Relaxed point defects in NaLiB12C2 (Imma)

Each is one defect in a periodic cell, named by the atoms that it adds and removes. Nearby atoms may have rearranged, and its site needn't be the most stable one. Unless it was free, the lattice is the bulk crystal's, which may come from another functional.

One interstitial H atom (B96C16HLi8Na8, charge +1), loosely relaxed in r2SCAN:
129
Lattice="-5.6419 0 -8.029 -5.6419 0 8.029 0 10.2242 0" pbc="T T T"
B -5.648 6.821 -7.852
B -5.647 8.497 -7.852
B -5.648 0.811 -6.629
B -5.648 4.28 -6.632
Na -5.648 7.661 -5.204
C -5.647 1.243 -5.054
C -5.648 3.862 -5.048
H -5.651 2.537 -4.906
B -7.03 0.742 -4.403
B -4.265 0.741 -4.403
B -7.03 4.352 -4.401
B -4.266 4.352 -4.4
B -8.45 1.698 -3.829
B -2.845 1.698 -3.829
B -8.451 3.394 -3.828
B -2.846 3.394 -3.828
B -7.019 5.964 -3.607
B -4.276 5.964 -3.607
B -7.02 9.354 -3.609
B -4.276 9.353 -3.61
C -5.648 6.624 -2.98
C -5.648 8.694 -2.978
Na -5.653 2.55 -2.786
B -7.553 0.612 -2.716
B -3.745 0.611 -2.715
B -1.922 0.632 -2.718
B -7.553 4.482 -2.715
B -3.745 4.482 -2.713
B -1.921 4.46 -2.716
B -8.475 5.99 -2.592
B -2.822 5.99 -2.591
B -8.474 9.325 -2.596
B -2.822 9.325 -2.596
Li -7.046 7.659 -1.968
Li -4.249 7.659 -1.968
B -5.648 5.99 -1.413
B -5.647 9.328 -1.415
B -10.37 0.63 -1.294
B -6.559 0.619 -1.294
B -4.733 0.618 -1.295
B -0.922 0.63 -1.293
B -10.371 4.462 -1.292
B -6.56 4.473 -1.294
B -4.734 4.474 -1.295
B -0.922 4.462 -1.291
Na -8.459 2.546 -1.166
Na -2.837 2.55 -1.166
C -8.471 6.605 -1.036
C -2.823 6.606 -1.035
C -8.471 8.713 -1.035
C -2.823 8.712 -1.035
B -9.83 5.939 -0.405
B -7.108 5.936 -0.395
B -4.188 5.936 -0.395
B -1.465 5.94 -0.406
B -9.829 9.379 -0.406
B -7.108 9.382 -0.395
B -4.187 9.382 -0.394
B -1.466 9.378 -0.406
B -5.647 1.699 -0.193
B -5.648 3.393 -0.192
B -5.648 6.817 0.192
B -5.648 8.501 0.194
B -9.825 0.791 0.396
B -7.107 0.802 0.395
B -4.189 0.802 0.395
B -1.471 0.79 0.395
B -9.826 4.3 0.396
B -7.106 4.29 0.395
B -4.191 4.291 0.395
B -1.47 4.302 0.395
C -8.472 1.443 1.037
C -2.825 1.441 1.036
C -8.472 3.649 1.039
C -2.825 3.653 1.039
Na -8.444 7.663 1.175
Na -2.856 7.663 1.175
B -6.559 5.748 1.296
B -4.739 5.749 1.295
B -10.365 5.775 1.283
B -0.932 5.775 1.284
B -10.363 9.541 1.284
B -0.933 9.542 1.284
B -6.559 9.569 1.296
B -4.739 9.568 1.296
B -5.648 0.864 1.417
B -5.648 4.228 1.414
Li -9.865 2.543 1.988
Li -7.051 2.546 1.972
Li -4.237 2.546 1.982
Li -1.415 2.545 1.96
B -8.464 0.849 2.598
B -2.829 0.85 2.597
B -8.465 4.244 2.594
B -2.83 4.244 2.594
B -7.538 5.748 2.723
B -3.756 5.749 2.724
B -9.361 5.777 2.713
B -1.932 5.777 2.713
B -9.361 9.54 2.714
B -1.932 9.541 2.714
B -7.538 9.568 2.723
B -3.755 9.568 2.724
Na -5.649 7.66 2.836
C -5.647 1.483 2.978
C -5.647 3.61 2.978
B -7.011 0.818 3.618
B -4.283 0.818 3.617
B -7.011 4.273 3.618
B -4.284 4.275 3.618
B -8.45 6.819 3.827
B -2.845 6.82 3.827
B -8.451 8.496 3.827
B -2.844 8.496 3.827
B -7.006 5.923 4.414
B -4.29 5.925 4.414
B -7.007 9.391 4.415
B -4.288 9.391 4.414
C -5.648 6.582 5.047
C -5.648 8.734 5.051
Na -5.652 2.547 5.197
B -3.734 0.632 5.312
B -3.735 4.461 5.314
Li -7.057 7.658 6.006
Li -4.241 7.658 6.01
B -5.647 5.98 6.61
B -5.647 9.336 6.606
B -5.648 1.697 7.851
B -5.648 3.394 7.853

One interstitial H atom (B96C16HLi8Na8, charge -1), loosely relaxed in r2SCAN:
129
Lattice="-5.6419 0 -8.029 -5.6419 0 8.029 0 10.2242 0" pbc="T T T"
B -5.647 6.826 -7.883
B -5.647 8.49 -7.884
B -5.648 0.77 -6.584
B -5.648 4.323 -6.582
Li -7.01 2.546 -5.992
Li -4.284 2.545 -5.986
Na -5.647 7.661 -5.204
C -5.648 1.223 -5.038
C -5.646 3.871 -5.049
H -5.648 2.538 -4.936
B -6.994 0.704 -4.418
B -4.301 0.704 -4.418
B -6.995 4.387 -4.421
B -4.3 4.388 -4.422
B -8.432 1.692 -3.843
B -2.864 1.692 -3.842
B -8.432 3.4 -3.843
B -2.864 3.4 -3.841
B -7.029 5.982 -3.615
B -4.267 5.983 -3.615
B -7.029 9.332 -3.615
B -4.266 9.333 -3.615
C -5.648 6.655 -2.978
C -5.648 8.661 -2.975
Na -5.65 2.552 -2.88
B -9.37 0.646 -2.718
B -7.546 0.606 -2.73
B -3.752 0.605 -2.729
B -1.929 0.646 -2.718
B -9.369 4.447 -2.717
B -1.929 4.447 -2.718
B -7.545 4.484 -2.731
B -3.753 4.485 -2.73
B -8.475 5.986 -2.593
B -2.821 5.987 -2.593
B -8.475 9.328 -2.596
B -2.821 9.328 -2.596
Li -7.075 7.658 -1.991
Li -4.221 7.658 -1.992
B -5.647 6 -1.417
B -5.647 9.318 -1.42
B -10.372 0.643 -1.281
B -6.557 0.616 -1.301
B -4.736 0.615 -1.302
B -0.922 0.643 -1.281
B -10.373 4.449 -1.282
B -0.92 4.449 -1.281
B -6.557 4.478 -1.301
B -4.736 4.479 -1.301
Na -8.457 2.547 -1.146
Na -2.836 2.549 -1.145
C -8.477 6.598 -1.043
C -2.817 6.601 -1.042
C -8.478 8.718 -1.041
C -2.817 8.715 -1.041
B -9.832 5.941 -0.406
B -7.106 5.94 -0.399
B -4.189 5.941 -0.398
B -1.462 5.942 -0.406
B -9.833 9.375 -0.406
B -7.107 9.378 -0.4
B -4.188 9.377 -0.4
B -1.462 9.374 -0.407
B -5.647 1.696 -0.196
B -5.647 3.396 -0.195
B -5.648 6.82 0.191
B -5.648 8.498 0.191
B -9.835 0.775 0.414
B -7.111 0.792 0.395
B -4.185 0.79 0.396
B -1.461 0.774 0.413
B -9.836 4.318 0.413
B -7.109 4.301 0.395
B -4.186 4.302 0.396
B -1.46 4.319 0.413
C -8.482 1.392 1.046
C -2.814 1.388 1.046
C -8.482 3.702 1.048
C -2.814 3.705 1.048
Na -8.439 7.665 1.161
Na -2.858 7.665 1.161
B -10.368 5.812 1.277
B -6.555 5.756 1.297
B -4.743 5.757 1.297
B -0.93 5.813 1.277
B -10.367 9.506 1.277
B -0.931 9.506 1.277
B -6.555 9.561 1.297
B -4.743 9.56 1.297
B -5.648 0.863 1.414
B -5.648 4.23 1.411
Li -7.098 2.546 1.997
Li -4.195 2.546 1.999
B -8.478 0.831 2.599
B -2.817 0.83 2.598
B -8.477 4.264 2.594
B -2.817 4.265 2.594
B -9.351 5.812 2.717
B -7.537 5.76 2.725
B -3.756 5.761 2.726
B -1.941 5.812 2.716
B -9.352 9.505 2.718
B -1.941 9.505 2.718
B -7.538 9.56 2.726
B -3.755 9.558 2.726
Na -5.648 7.663 2.886
C -5.647 1.475 2.97
C -5.647 3.617 2.973
B -7.019 0.822 3.618
B -4.277 0.821 3.617
B -7.018 4.272 3.617
B -4.277 4.272 3.616
B -8.424 6.825 3.839
B -2.871 6.825 3.84
B -8.424 8.492 3.84
B -2.871 8.492 3.841
B -6.999 5.899 4.418
B -4.296 5.899 4.417
B -6.998 9.416 4.416
B -4.297 9.416 4.416
C -5.648 8.829 5.049
C -5.649 6.486 5.055
Na -5.652 2.546 5.196
Li -7.021 7.66 5.98
Li -4.275 7.659 5.982
B -5.647 5.958 6.6
B -5.647 9.36 6.601
B -5.648 1.693 7.885
B -5.648 3.401 7.883

One interstitial H atom (B96C16HLi8Na8, atomic moments summing to 0.7 μB), loosely relaxed in r2SCAN:
129
Lattice="-5.6419 0 -8.029 -5.6419 0 8.029 0 10.2242 0" pbc="T T T"
B -5.647 6.824 -7.865
B -5.648 8.493 -7.865
B -5.648 0.79 -6.606
B -5.648 4.302 -6.608
Li -7.026 2.547 -6.028
Li -4.262 2.546 -6.01
Na -5.648 7.661 -5.205
C -5.648 1.242 -5.042
C -5.647 3.862 -5.044
H -5.649 2.53 -4.924
B -7.014 0.721 -4.409
B -4.281 0.721 -4.409
B -7.015 4.372 -4.409
B -4.281 4.373 -4.409
B -8.443 1.694 -3.833
B -2.853 1.694 -3.833
B -8.443 3.399 -3.833
B -2.853 3.399 -3.833
B -7.026 5.972 -3.613
B -4.27 5.973 -3.613
B -7.026 9.344 -3.613
B -4.269 9.344 -3.613
C -5.648 6.635 -2.98
C -5.648 8.681 -2.979
Na -5.652 2.548 -2.84
B -7.552 0.607 -2.723
B -3.746 0.607 -2.722
B -1.921 0.634 -2.718
B -7.552 4.485 -2.723
B -3.746 4.486 -2.722
B -1.921 4.459 -2.718
B -8.475 5.991 -2.594
B -2.821 5.992 -2.594
B -8.475 9.324 -2.597
B -2.821 9.324 -2.597
Li -7.056 7.658 -1.979
Li -4.24 7.658 -1.979
B -5.647 5.993 -1.416
B -5.647 9.325 -1.419
B -10.373 0.632 -1.289
B -6.56 0.618 -1.299
B -4.733 0.617 -1.3
B -0.92 0.632 -1.288
B -10.373 4.461 -1.289
B -6.559 4.475 -1.299
B -4.734 4.476 -1.299
B -0.92 4.46 -1.288
Na -8.463 2.546 -1.163
Na -2.833 2.549 -1.164
C -8.473 6.604 -1.038
C -2.821 6.605 -1.038
C -8.473 8.713 -1.037
C -2.821 8.712 -1.037
B -9.831 5.94 -0.404
B -7.107 5.936 -0.397
B -4.188 5.937 -0.397
B -1.464 5.941 -0.404
B -9.83 9.376 -0.404
B -7.108 9.382 -0.398
B -4.187 9.381 -0.397
B -1.464 9.376 -0.404
B -5.647 1.698 -0.197
B -5.648 3.394 -0.197
B -5.648 6.817 0.192
B -5.648 8.501 0.192
B -9.833 0.786 0.405
B -7.109 0.802 0.394
B -4.187 0.802 0.394
B -1.463 0.785 0.404
B -9.833 4.306 0.404
B -7.108 4.29 0.394
B -4.188 4.29 0.394
B -1.462 4.308 0.403
C -8.478 1.434 1.042
C -2.818 1.433 1.042
C -8.478 3.658 1.044
C -2.819 3.66 1.043
Na -8.443 7.663 1.171
Na -2.856 7.664 1.17
B -6.558 5.748 1.295
B -4.74 5.749 1.295
B -10.365 5.791 1.281
B -0.932 5.791 1.281
B -10.365 9.526 1.281
B -0.933 9.526 1.282
B -6.558 9.569 1.296
B -4.74 9.568 1.295
B -5.648 0.866 1.414
B -5.648 4.226 1.411
Li -7.069 2.546 1.988
Li -4.222 2.546 1.994
B -8.471 0.844 2.601
B -2.823 0.843 2.601
B -8.471 4.251 2.597
B -2.823 4.251 2.597
B -9.355 5.793 2.715
B -7.537 5.753 2.723
B -3.756 5.753 2.723
B -1.937 5.792 2.714
B -9.356 9.525 2.716
B -1.937 9.525 2.715
B -7.538 9.566 2.723
B -3.755 9.564 2.724
Na -5.649 7.658 2.851
C -5.647 1.48 2.974
C -5.648 3.612 2.977
B -7.013 0.818 3.62
B -4.281 0.818 3.619
B -7.013 4.275 3.619
B -4.282 4.276 3.618
B -8.436 6.823 3.831
B -2.858 6.823 3.831
B -8.437 8.493 3.831
B -2.858 8.493 3.831
B -7.003 5.921 4.415
B -4.293 5.921 4.414
B -7.004 9.396 4.415
B -4.292 9.395 4.414
C -5.648 6.565 5.05
C -5.648 8.751 5.051
Na -5.652 2.547 5.2
B -3.735 0.633 5.311
B -3.735 4.459 5.311
Li -7.048 7.659 6.004
Li -4.249 7.659 6.007
B -5.647 5.977 6.608
B -5.647 9.34 6.606
B -5.648 1.694 7.867
B -5.648 3.399 7.866
